Relaxed structures from a DFT study of an N dangling bond (backed by three Ga) near the interface of Al2O3 on GaN(0001)

They can include metastable forms and reference structures, such as a clean host or a free molecule. Learned potentials proposed many of the starting structures, and made any amorphous part.

A periodic cell (Al52Ga75H3N75O79, net moment 1 μB), relaxed in HSE06:
284
Lattice="11.4785 0 0 -0.4415 11.47 0 -0.3313 -0.3754 23.6772" pbc="T T T"
N 7.862 5.5 0.043
N 0.79 10.095 0.037
N 8.738 2.459 0.115
N 2.525 4.004 0.075
N 10.95 4.784 0.124
N 6.538 0.177 0.236
N 0.334 1.692 0.196
N 4.75 6.268 0.166
N 6.958 8.559 0.153
N 3.906 9.372 0.184
N 10.036 7.837 0.291
N 9.153 10.893 0.281
N 1.679 7.064 0.447
Ga 5.157 1.488 0.674
Ga 2.158 2.193 0.702
Ga 7.352 3.741 0.674
Ga 2.543 10.629 0.742
Ga 10.47 3.009 0.773
Ga 4.308 4.473 0.75
Ga 1.216 5.218 0.803
Ga 9.576 6.006 0.803
Ga 6.557 6.753 0.77
Ga 3.504 7.585 0.814
Ga 0.319 8.38 0.834
Ga 5.668 9.835 0.827
Ga 10.962 11.344 0.798
Ga 8.298 0.734 0.852
Ga 8.678 9.089 0.883
N 5.183 1.446 2.665
N 2.111 2.204 2.673
N 10.499 2.976 2.724
N 7.394 3.732 2.675
N 4.305 4.494 2.713
N 6.529 6.79 2.731
N 2.538 10.626 2.707
N 10.951 11.38 2.74
N 8.287 0.695 2.779
N 1.224 5.257 2.753
N 9.611 6.019 2.753
N 3.442 7.569 2.761
N 0.344 8.341 2.777
N 8.719 9.095 2.807
N 5.646 9.86 2.763
Ga 3.431 0.939 3.343
Ga 5.639 3.219 3.332
Ga 6.506 0.19 3.368
Ga 0.352 1.702 3.36
Ga 8.724 2.488 3.371
Ga 2.55 3.976 3.364
Ga 10.936 4.751 3.392
Ga 7.839 5.502 3.36
Ga 4.764 6.274 3.36
Ga 1.67 7.048 3.385
Ga 10.051 7.806 3.393
Ga 6.953 8.572 3.405
Ga 3.868 9.365 3.374
Ga 0.794 10.121 3.405
Ga 9.178 10.887 3.399
N 6.517 0.184 5.317
N 3.423 0.938 5.303
N 0.347 1.695 5.318
N 8.739 2.472 5.327
N 5.642 3.226 5.293
N 2.54 3.984 5.322
N 10.94 4.75 5.343
N 7.847 5.518 5.312
N 4.758 6.291 5.312
N 1.663 7.044 5.337
N 10.06 7.809 5.342
N 6.965 8.589 5.347
N 3.865 9.359 5.324
N 0.783 10.109 5.348
N 9.184 10.883 5.346
Ga 5.185 1.45 5.948
Ga 4.314 4.501 5.927
Ga 11.39 -0.082 5.994
Ga 8.287 0.683 5.962
Ga 2.103 2.202 5.975
Ga 10.508 2.964 5.98
Ga 7.405 3.739 5.951
Ga 1.224 5.262 5.986
Ga 9.609 6.025 5.968
Ga 6.53 6.796 5.951
Ga 3.43 7.568 5.95
Ga 0.344 8.322 5.985
Ga 8.744 9.094 5.975
Ga 5.633 9.871 5.959
Ga 2.544 10.631 5.976
N -0.075 -0.094 7.949
N 8.293 0.671 7.914
N 5.174 1.452 7.894
N 2.096 2.201 7.936
N 10.519 2.953 7.94
N 7.413 3.742 7.9
N 4.312 4.513 7.87
N 9.607 6.022 7.917
N 6.54 6.815 7.894
N 3.426 7.575 7.9
N 0.347 8.314 7.939
N 8.764 9.092 7.924
N 5.631 9.883 7.905
N 2.532 10.63 7.923
N 1.216 5.261 7.958
Ga 8.736 2.455 8.537
Ga 5.633 3.236 8.503
Ga 2.57 3.98 8.542
Ga 4.768 6.301 8.488
Ga 6.977 8.618 8.514
Ga 3.863 9.365 8.538
Ga 6.511 0.204 8.552
Ga 3.422 0.933 8.583
Ga 0.348 1.671 8.629
Ga 10.905 4.749 8.578
Ga 7.842 5.529 8.556
Ga 1.676 7.057 8.574
Ga 10.066 7.789 8.583
Ga 0.79 10.084 8.612
Ga 9.194 10.881 8.577
N 5.631 3.258 10.428
N 4.783 6.322 10.411
N 6.99 8.67 10.445
N 6.487 0.252 10.499
N 3.398 0.929 10.538
N 8.74 2.46 10.473
N 2.599 3.979 10.503
N 7.814 5.536 10.518
N 10.071 7.755 10.537
N 3.853 9.378 10.478
N 9.219 10.889 10.524
N 0.345 1.639 10.626
N 10.875 4.747 10.552
N 1.699 7.031 10.558
N 0.804 10.02 10.577
Ga 7.391 3.722 11.048
Ga 1.223 5.219 11.004
Ga 10.473 2.932 11.141
Ga 4.376 4.559 11.07
Ga 6.513 6.874 11.067
Ga 3.492 7.59 11.082
Ga 8.775 9.112 11.089
Ga 5.632 9.925 11.058
Ga 8.281 0.677 11.165
Ga 5.148 1.524 11.163
Ga 2.123 2.218 11.203
Ga 2.539 10.616 11.207
Ga 9.534 6.024 11.27
Ga 0.34 8.238 11.251
Ga -0.508 11.272 11.294
H 8.321 0.641 12.704
O 1.093 5.035 12.835
O 6.592 7.394 12.83
O 4.801 1.937 12.935
O 7.314 3.375 12.871
O 4.76 4.776 12.919
O 3.891 7.512 12.881
O 9.083 8.966 12.918
O 5.334 9.998 12.874
O 1.838 2.465 13.043
O 10.392 3.009 13.078
O 9.037 6.14 13.132
O -0.241 10.711 13.092
O 2.56 10.84 13.094
O 0.23 7.856 13.162
Al 5.6 3.305 13.743
Al 8.149 7.679 13.66
Al 0.507 3.594 13.787
Al 5.303 8.387 13.802
Al 8.72 2.907 13.884
Al 4.034 6.078 13.912
Al 0.837 6.381 13.94
Al 4.169 10.893 13.936
Al 10.576 9.208 14.065
Al 1.132 11.139 14.309
Al 2.834 2.402 14.531
O 8.654 1.334 14.748
O -0.29 5.237 14.827
O 2.433 6.202 14.753
O 6.974 8.624 14.848
Al 9.337 5.742 14.913
O 5.529 0.473 15.008
O 4.12 3.582 15.002
O 4.259 9.423 14.972
O 5.089 6.868 15.053
O 9.643 7.627 15.102
O 0.418 0.785 15.175
O 3.039 0.751 15.223
O 6.656 2.979 15.221
O 8.97 4.026 15.178
O 0.71 9.627 15.235
O 9.448 10.252 15.211
Al 10.145 0.508 15.365
O 1.349 3.147 15.356
Al 7.022 1.174 15.583
O 7.528 5.946 15.664
Al 7.97 9.641 15.933
Al 6.505 7.328 16.119
Al 7.463 4.224 16.288
Al 4.499 0.842 16.497
Al 2.426 6.492 16.503
O 7.259 11.094 16.545
Al 0.624 1.977 16.635
Al -0.158 5.071 16.629
Al 4.345 3.956 16.729
Al 4.072 9.16 16.659
O 10.327 1.453 16.833
O 2.589 8.218 16.839
O 0.75 6.505 16.882
Al 0.974 9.088 16.888
O 9.732 5.827 16.96
Al 9.617 7.61 17.021
O 7.971 8.28 17.079
O 6.15 1.434 17.198
O 3.817 2.364 17.292
O 5.329 8.056 17.348
O 5.921 4.515 17.371
O 3.23 5.214 17.41
O 10.765 8.899 17.438
O -0.005 3.562 17.508
O 3.977 10.754 17.458
O 8.508 3.823 17.771
Al 9.559 2.46 18.024
Al 7.148 0.36 18.066
O 1.499 1.396 18.122
O 1.547 9.851 18.473
O 8.496 1.181 18.748
Al 9.064 5.36 18.698
Al 3.301 2.325 18.98
O 9.697 7.217 19.002
Al 5.068 7.684 19.063
Al 10.271 9.307 19.118
Al 1.527 -0.022 19.205
Al 5.891 4.642 19.198
O 5.906 10.797 19.245
O -0.636 11.023 19.312
Al 0.307 3.47 19.383
O 2.133 3.679 19.354
Al 2.927 5.324 19.375
O 4.647 6.017 19.417
O 3.742 8.817 19.422
O 8.681 10.12 19.37
Al 4.087 10.655 19.355
O 10.556 2.201 19.5
O 10.707 4.961 19.452
O 1.67 6.646 19.456
O 3.388 0.603 19.598
Al 9.857 0.505 19.681
O 4.807 3.279 19.676
O 7.535 5.204 19.706
Al 1.937 8.449 19.653
Al -0.199 6.667 19.825
O 6.487 8.105 19.944
Al 7.108 9.694 19.872
O 0.107 8.502 20.085
O 1.576 -0.279 21.137
O 0.533 3.626 21.311
O 3.053 5.13 21.296
O 3.976 10.627 21.321
O 9.313 0.633 21.413
O 6.729 2.103 21.354
O 3.401 2.285 21.548
O 5.804 4.78 21.535
O 2.037 8.665 21.466
Al 5.235 2.951 21.558
O 8.96 3.86 21.589
O 10.766 6.316 21.559
O 7.237 9.76 21.641
Al 3.159 0.457 21.673
Al 7.6 5.132 21.651
O 8.012 6.923 21.73
O 4.824 7.646 21.747
O 10.024 9.263 21.747
Al 0.475 9.59 21.764
Al 8.342 2.139 21.905
Al 2.233 3.647 21.86
Al 10.607 4.523 21.916
Al 6.625 8.072 21.891
Al 4.474 5.9 21.981
Al 3.659 9.009 22.004
Al 9.622 7.527 22.142
Al 8.762 10.479 22.138
H 6.242 -0.229 22.894
H -0.019 1.297 22.855
N 3.091 0.513 23.652
N 5.255 2.87 23.655

A periodic cell (Al52Ga75H3N75O79, charge -1), relaxed in HSE06:
284
Lattice="11.4785 0 0 -0.4415 11.47 0 -0.3313 -0.3754 23.6772" pbc="T T T"
N 7.863 5.503 0.05
N 0.792 10.098 0.043
N 8.743 2.46 0.125
N 2.525 4.005 0.091
N 10.956 4.784 0.148
N 6.538 0.175 0.247
N 0.335 1.689 0.209
N 4.751 6.271 0.183
N 6.96 8.562 0.161
N 3.903 9.371 0.196
N 1.681 7.061 0.286
N 10.044 7.837 0.298
N 9.156 10.892 0.289
Ga 5.157 1.488 0.677
Ga 2.156 2.205 0.71
Ga 7.356 3.745 0.678
Ga 2.541 10.625 0.744
Ga 10.482 3.017 0.785
Ga 4.304 4.48 0.756
Ga 1.245 5.321 0.785
Ga 9.585 6.011 0.809
Ga 6.548 6.756 0.776
Ga 3.401 7.556 0.791
Ga 0.396 8.303 0.802
Ga 5.657 9.825 0.836
Ga 10.972 11.33 0.805
Ga 8.301 0.732 0.857
Ga 8.691 9.082 0.888
N 5.185 1.447 2.671
N 2.114 2.201 2.684
N 10.498 2.973 2.736
N 7.395 3.732 2.682
N 4.307 4.493 2.723
N 6.535 6.79 2.74
N 2.54 10.627 2.715
N 10.951 11.381 2.75
N 8.288 0.695 2.786
N 1.223 5.246 2.769
N 9.612 6.018 2.763
N 3.455 7.572 2.774
N 0.339 8.347 2.783
N 8.719 9.096 2.814
N 5.649 9.861 2.774
Ga 3.431 0.936 3.344
Ga 5.638 3.221 3.333
Ga 1.672 7.048 3.348
Ga 6.507 0.189 3.369
Ga 0.354 1.7 3.362
Ga 8.726 2.488 3.373
Ga 2.544 3.981 3.362
Ga 10.947 4.753 3.389
Ga 7.843 5.504 3.361
Ga 4.76 6.282 3.355
Ga 10.063 7.811 3.387
Ga 6.955 8.571 3.406
Ga 3.867 9.354 3.37
Ga 0.792 10.109 3.399
Ga 9.18 10.886 3.399
N 6.518 0.184 5.323
N 3.425 0.937 5.309
N 0.347 1.694 5.325
N 8.739 2.47 5.334
N 5.644 3.224 5.3
N 2.543 3.981 5.33
N 7.847 5.516 5.319
N 4.761 6.288 5.319
N 1.663 7.043 5.332
N 10.058 7.808 5.347
N 3.866 9.361 5.331
N 10.939 4.748 5.351
N 6.965 8.588 5.354
N 0.784 10.11 5.353
N 9.184 10.882 5.352
Ga 5.185 1.448 5.948
Ga 4.315 4.5 5.926
Ga 6.529 6.795 5.95
Ga 3.427 7.566 5.939
Ga 11.392 -0.084 5.992
Ga 8.288 0.682 5.961
Ga 2.104 2.202 5.974
Ga 10.509 2.964 5.979
Ga 7.406 3.739 5.952
Ga 1.226 5.266 5.975
Ga 9.61 6.025 5.965
Ga 0.348 8.318 5.974
Ga 8.745 9.091 5.973
Ga 5.632 9.87 5.957
Ga 2.544 10.63 5.973
N 8.292 0.67 7.918
N 5.174 1.451 7.899
N 2.096 2.199 7.94
N 10.518 2.951 7.945
N 7.413 3.74 7.905
N 4.313 4.511 7.875
N 9.606 6.02 7.92
N 6.541 6.814 7.899
N 3.426 7.573 7.9
N 0.347 8.312 7.939
N 8.764 9.091 7.927
N 5.632 9.882 7.908
N 2.533 10.63 7.927
N -0.075 -0.095 7.952
N 1.216 5.26 7.959
Ga 8.737 2.454 8.537
Ga 5.633 3.235 8.503
Ga 2.569 3.98 8.539
Ga 4.767 6.3 8.485
Ga 6.977 8.617 8.512
Ga 3.863 9.363 8.534
Ga 6.511 0.202 8.552
Ga 3.422 0.931 8.582
Ga 0.348 1.669 8.628
Ga 10.906 4.749 8.574
Ga 7.843 5.529 8.556
Ga 1.676 7.055 8.568
Ga 10.067 7.788 8.579
Ga 0.79 10.081 8.607
Ga 9.194 10.879 8.575
N 5.629 3.257 10.43
N 4.782 6.32 10.412
N 6.988 8.669 10.447
N 6.486 0.25 10.502
N 3.397 0.928 10.54
N 8.739 2.458 10.476
N 2.598 3.978 10.504
N 7.814 5.535 10.521
N 10.07 7.753 10.537
N 3.852 9.377 10.478
N 9.218 10.886 10.524
N 0.344 1.636 10.628
N 10.875 4.745 10.553
N 1.698 7.029 10.558
N 0.804 10.017 10.576
Ga 7.39 3.721 11.048
Ga 1.222 5.218 11.003
Ga 10.473 2.931 11.142
Ga 4.375 4.558 11.07
Ga 6.512 6.873 11.066
Ga 3.49 7.588 11.079
Ga 8.774 9.109 11.087
Ga 5.629 9.924 11.06
Ga 8.281 0.674 11.164
Ga 5.147 1.523 11.163
Ga 2.122 2.216 11.202
Ga 2.539 10.614 11.206
Ga 9.534 6.022 11.271
Ga 0.34 8.236 11.25
Ga -0.509 11.268 11.291
H 8.321 0.635 12.704
O 1.092 5.032 12.835
O 6.59 7.392 12.83
O 4.801 1.935 12.936
O 7.311 3.374 12.871
O 4.754 4.774 12.923
O 3.888 7.513 12.881
O 9.079 8.96 12.916
O 5.328 10 12.877
O 1.84 2.463 13.042
O 10.391 3.006 13.079
O 9.037 6.136 13.135
O -0.244 10.701 13.087
O 2.556 10.837 13.094
O 0.228 7.85 13.162
Al 5.597 3.303 13.747
Al 8.147 7.674 13.662
Al 0.506 3.592 13.79
Al 5.3 8.388 13.805
Al 8.716 2.907 13.884
Al 4.031 6.081 13.912
Al 0.834 6.375 13.943
Al 4.162 10.895 13.944
Al 10.571 9.2 14.067
Al 1.126 11.135 14.304
Al 2.834 2.397 14.531
O 8.65 1.332 14.742
O -0.289 5.228 14.828
O 2.431 6.202 14.753
O 6.971 8.626 14.845
Al 9.338 5.742 14.921
O 5.528 0.475 15.012
O 4.123 3.572 15.007
O 5.088 6.87 15.049
O 4.257 9.423 14.977
O 9.643 7.631 15.099
O 3.04 0.745 15.22
O 0.411 0.785 15.159
O 6.658 2.977 15.22
O 8.968 4.024 15.175
O 0.704 9.627 15.233
O 9.442 10.249 15.204
Al 10.14 0.504 15.358
O 1.353 3.139 15.353
Al 7.022 1.173 15.586
O 7.521 5.945 15.655
Al 7.968 9.639 15.934
Al 6.503 7.328 16.119
Al 7.462 4.223 16.29
Al 4.499 0.843 16.507
Al 2.421 6.492 16.505
O 7.261 11.094 16.546
Al 0.621 1.964 16.631
Al -0.164 5.064 16.638
Al 4.345 3.953 16.736
Al 4.068 9.161 16.668
O 10.321 1.438 16.828
O 2.581 8.22 16.831
O 9.724 5.827 16.937
O 0.745 6.498 16.88
Al 0.969 9.098 16.891
Al 9.616 7.61 17.031
O 7.967 8.275 17.071
O 6.156 1.434 17.2
O 3.82 2.362 17.305
O 5.329 8.056 17.343
O 5.925 4.512 17.373
O 3.233 5.215 17.4
O 10.759 8.909 17.435
O -0.019 3.541 17.492
O 3.979 10.757 17.46
O 8.514 3.822 17.766
Al 9.577 2.465 18.019
Al 7.158 0.363 18.07
O 1.487 1.372 18.099
O 1.543 9.855 18.47
O 8.504 1.189 18.747
Al 9.068 5.361 18.694
Al 3.332 2.336 19.008
O 9.691 7.215 18.977
Al 5.069 7.688 19.064
Al 10.271 9.311 19.125
Al 1.526 -0.018 19.207
Al 5.898 4.65 19.208
O 5.909 10.805 19.248
O 2.137 3.678 19.328
O -0.639 11.023 19.32
Al 0.315 3.477 19.384
O 10.731 4.972 19.39
Al 2.932 5.324 19.383
O 4.653 6.018 19.397
O 3.743 8.822 19.398
O 8.676 10.122 19.358
Al 4.089 10.657 19.366
O 10.567 2.204 19.5
O 1.679 6.648 19.452
O 3.39 0.606 19.593
Al 9.859 0.511 19.687
O 4.825 3.28 19.68
O 7.546 5.206 19.705
Al 1.937 8.453 19.652
Al -0.201 6.664 19.82
O 6.486 8.112 19.943
Al 7.108 9.699 19.881
O 0.103 8.491 20.074
O 1.571 -0.263 21.137
O 0.538 3.65 21.303
O 3.078 5.112 21.28
O 3.978 10.631 21.322
O 9.312 0.634 21.415
O 6.736 2.116 21.36
O 2.044 8.706 21.44
O 3.397 2.293 21.537
O 5.808 4.794 21.532
O 10.712 6.297 21.521
Al 5.241 2.963 21.575
O 8.971 3.862 21.593
O 7.24 9.764 21.645
Al 3.156 0.461 21.684
Al 7.608 5.139 21.664
O 8.004 6.933 21.733
O 4.818 7.65 21.743
O 10.025 9.264 21.741
Al 0.483 9.595 21.784
Al 8.348 2.146 21.918
Al 2.232 3.663 21.888
Al 6.62 8.076 21.903
Al 10.615 4.529 21.958
Al 4.466 5.905 22.008
Al 3.653 9.013 22.026
Al 8.768 10.478 22.149
Al 9.622 7.525 22.154
H 6.242 -0.235 22.906
H -0.016 1.293 22.868
N 3.091 0.519 23.658
N 5.258 2.872 23.66

A periodic cell (Al52Ga75H3N75O79, charge +1), relaxed in HSE06:
284
Lattice="11.4785 0 0 -0.4415 11.47 0 -0.3313 -0.3754 23.6772" pbc="T T T"
N 7.863 5.496 0.048
N 0.796 10.085 0.045
N 8.741 2.457 0.114
N 2.529 4.003 0.073
N 10.952 4.785 0.122
N 6.54 0.174 0.232
N 0.338 1.688 0.193
N 4.753 6.263 0.166
N 6.964 8.555 0.155
N 3.908 9.37 0.184
N 10.044 7.832 0.301
N 9.156 10.89 0.28
N 1.687 7.06 0.522
Ga 5.161 1.483 0.669
Ga 2.16 2.19 0.694
Ga 7.356 3.736 0.67
Ga 4.314 4.466 0.74
Ga 2.546 10.629 0.738
Ga 8.302 0.731 0.847
Ga 10.473 3.005 0.766
Ga 1.221 5.214 0.789
Ga 9.577 6.002 0.8
Ga 6.563 6.75 0.766
Ga 3.513 7.583 0.792
Ga 0.325 8.374 0.84
Ga 5.675 9.833 0.821
Ga 10.963 11.341 0.795
Ga 8.682 9.09 0.882
N 5.183 1.442 2.663
N 2.11 2.203 2.669
N 10.499 2.975 2.72
N 7.394 3.73 2.674
N 4.305 4.489 2.709
N 6.526 6.789 2.729
N 2.536 10.627 2.707
N 10.95 11.381 2.739
N 8.286 0.693 2.775
N 1.223 5.26 2.762
N 9.607 6.018 2.754
N 3.431 7.564 2.766
N 0.342 8.338 2.802
N 8.716 9.095 2.807
N 5.644 9.858 2.759
Ga 3.432 0.941 3.34
Ga 5.643 3.211 3.328
Ga 6.508 0.189 3.365
Ga 0.35 1.702 3.358
Ga 8.723 2.484 3.368
Ga 2.559 3.963 3.358
Ga 10.923 4.746 3.39
Ga 7.835 5.497 3.358
Ga 4.772 6.258 3.351
Ga 1.663 7.045 3.4
Ga 10.036 7.804 3.397
Ga 6.95 8.572 3.403
Ga 3.868 9.376 3.368
Ga 0.792 10.132 3.406
Ga 9.176 10.887 3.399
N 6.513 0.185 5.313
N 3.419 0.939 5.299
N 0.342 1.695 5.314
N 8.735 2.473 5.323
N 5.637 3.228 5.288
N 2.533 3.986 5.314
N 10.938 4.752 5.341
N 7.843 5.519 5.309
N 4.751 6.294 5.303
N 1.659 7.044 5.345
N 10.057 7.81 5.345
N 6.961 8.591 5.344
N 3.86 9.356 5.319
N 0.778 10.108 5.348
N 9.18 10.884 5.345
Ga 5.181 1.45 5.947
Ga 4.31 4.5 5.924
Ga 6.529 6.8 5.949
Ga 11.383 -0.079 5.996
Ga 8.284 0.684 5.962
Ga 2.096 2.198 5.975
Ga 10.502 2.961 5.98
Ga 7.402 3.739 5.95
Ga 1.218 5.261 5.993
Ga 9.603 6.024 5.969
Ga 3.427 7.57 5.957
Ga 0.338 8.324 5.994
Ga 8.739 9.098 5.977
Ga 5.633 9.874 5.957
Ga 2.541 10.633 5.976
N -0.078 -0.092 7.948
N 8.288 0.672 7.911
N 5.169 1.454 7.89
N 2.091 2.204 7.931
N 10.514 2.955 7.936
N 7.408 3.743 7.896
N 4.306 4.516 7.863
N 9.603 6.023 7.914
N 6.534 6.816 7.889
N 3.421 7.576 7.899
N 0.343 8.315 7.941
N 8.76 9.093 7.923
N 5.626 9.884 7.9
N 2.528 10.631 7.919
N 1.212 5.262 7.956
Ga 8.733 2.456 8.539
Ga 5.631 3.237 8.502
Ga 2.566 3.981 8.546
Ga 4.765 6.302 8.492
Ga 6.972 8.619 8.515
Ga 3.859 9.367 8.542
Ga 6.507 0.206 8.553
Ga 3.418 0.936 8.584
Ga 0.344 1.673 8.633
Ga 10.899 4.75 8.583
Ga 7.837 5.53 8.558
Ga 1.672 7.058 8.581
Ga 10.06 7.791 8.588
Ga 0.785 10.087 8.618
Ga 9.19 10.883 8.58
N 5.627 3.261 10.422
N 4.779 6.323 10.409
N 6.985 8.673 10.443
N 6.483 0.254 10.495
N 3.393 0.931 10.534
N 8.737 2.462 10.471
N 2.596 3.981 10.501
N 7.81 5.539 10.515
N 10.066 7.757 10.537
N 3.849 9.381 10.476
N 9.215 10.891 10.524
N 0.341 1.641 10.624
N 10.872 4.749 10.551
N 1.696 7.033 10.557
N 0.799 10.022 10.577
Ga 7.388 3.724 11.05
Ga 1.22 5.221 11.008
Ga 10.47 2.934 11.147
Ga 4.373 4.56 11.074
Ga 6.51 6.876 11.071
Ga 3.488 7.592 11.086
Ga 8.771 9.114 11.094
Ga 5.628 9.928 11.061
Ga 8.277 0.679 11.165
Ga 5.144 1.527 11.162
Ga 2.119 2.219 11.206
Ga 2.535 10.618 11.211
Ga 9.531 6.026 11.275
Ga 0.336 8.239 11.257
Ga -0.511 11.274 11.301
H 8.312 0.636 12.706
O 1.092 5.038 12.835
O 6.594 7.4 12.829
O 4.798 1.941 12.93
O 7.314 3.374 12.868
O 4.765 4.779 12.916
O 3.893 7.514 12.881
O 9.084 8.968 12.919
O 5.331 10.003 12.873
O 1.836 2.467 13.041
O 10.391 3.012 13.078
O 9.036 6.14 13.131
O -0.241 10.715 13.095
O 2.558 10.839 13.091
O 0.23 7.856 13.16
Al 5.6 3.305 13.744
Al 8.151 7.681 13.665
Al 0.506 3.598 13.79
Al 5.304 8.392 13.805
Al 8.718 2.909 13.888
Al 4.039 6.08 13.912
Al 0.841 6.384 13.943
Al 4.166 10.899 13.939
Al 10.578 9.21 14.071
Al 1.134 11.136 14.316
Al 2.836 2.401 14.528
O 8.659 1.333 14.744
O -0.287 5.237 14.827
O 2.439 6.201 14.751
O 6.976 8.627 14.849
Al 9.341 5.742 14.912
O 5.535 0.478 15.004
O 4.123 3.583 14.998
O 4.261 9.428 14.972
O 5.092 6.871 15.054
O 9.643 7.627 15.101
O 3.048 0.746 15.215
O 0.426 0.781 15.19
O 6.662 2.981 15.217
O 8.973 4.028 15.18
O 0.71 9.618 15.233
O 9.451 10.254 15.215
Al 10.151 0.511 15.37
O 1.353 3.146 15.354
Al 7.027 1.175 15.582
O 7.534 5.95 15.665
Al 7.972 9.644 15.934
Al 6.508 7.331 16.121
Al 7.465 4.228 16.286
Al 4.505 0.843 16.493
Al 2.435 6.497 16.499
O 7.261 11.097 16.546
Al 0.628 1.988 16.64
Al -0.147 5.083 16.63
Al 4.343 3.957 16.725
Al 4.079 9.164 16.659
O 10.329 1.473 16.831
O 2.602 8.219 16.843
O 0.753 6.529 16.865
Al 0.975 9.069 16.885
O 9.74 5.829 16.968
Al 9.616 7.611 17.02
O 7.973 8.284 17.082
O 6.153 1.438 17.196
O 3.816 2.364 17.284
O 5.92 4.518 17.365
O 3.227 5.213 17.413
O 5.333 8.059 17.351
O 10.765 8.897 17.439
O 0.02 3.581 17.515
O 3.981 10.757 17.46
O 8.506 3.827 17.774
Al 9.544 2.457 18.029
Al 7.145 0.36 18.065
O 1.508 1.407 18.135
O 1.549 9.845 18.472
Al 9.066 5.361 18.702
O 8.494 1.174 18.752
Al 3.285 2.317 18.965
O 9.7 7.215 19.012
Al 5.071 7.683 19.063
Al 10.276 9.308 19.116
Al 1.531 -0.027 19.203
Al 5.89 4.638 19.187
O 5.909 10.794 19.247
O -0.632 11.026 19.307
Al 0.308 3.468 19.381
O 2.136 3.679 19.371
Al 2.927 5.324 19.372
O 4.649 6.015 19.423
O 3.746 8.816 19.435
O 8.689 10.119 19.386
Al 4.091 10.654 19.354
O 10.552 2.203 19.497
O 10.701 4.956 19.479
O 1.666 6.645 19.453
O 3.389 0.6 19.605
Al 9.86 0.503 19.682
O 4.805 3.277 19.673
O 7.532 5.203 19.709
Al 1.939 8.447 19.652
Al -0.198 6.668 19.831
O 6.491 8.102 19.948
Al 7.111 9.691 19.873
O 0.109 8.506 20.091
O 1.577 -0.286 21.141
O 0.533 3.612 21.317
O 3.05 5.135 21.301
O 3.981 10.627 21.327
O 9.32 0.634 21.416
O 6.731 2.098 21.357
Al 5.236 2.946 21.542
O 5.806 4.774 21.545
O 2.039 8.655 21.471
O 3.408 2.283 21.558
O 8.96 3.859 21.595
Al 7.601 5.129 21.641
O 10.781 6.321 21.572
O 7.239 9.758 21.644
Al 3.163 0.454 21.664
O 8.019 6.919 21.738
Al 2.236 3.643 21.844
O 4.83 7.643 21.755
O 10.031 9.26 21.762
Al 0.477 9.581 21.759
Al 8.346 2.136 21.901
Al 10.609 4.524 21.897
Al 6.631 8.069 21.886
Al 4.478 5.897 21.971
Al 3.664 9.006 21.993
Al 9.628 7.526 22.145
Al 8.765 10.476 22.133
H 6.244 -0.232 22.89
H -0.017 1.296 22.851
N 3.093 0.511 23.652
N 5.26 2.865 23.658
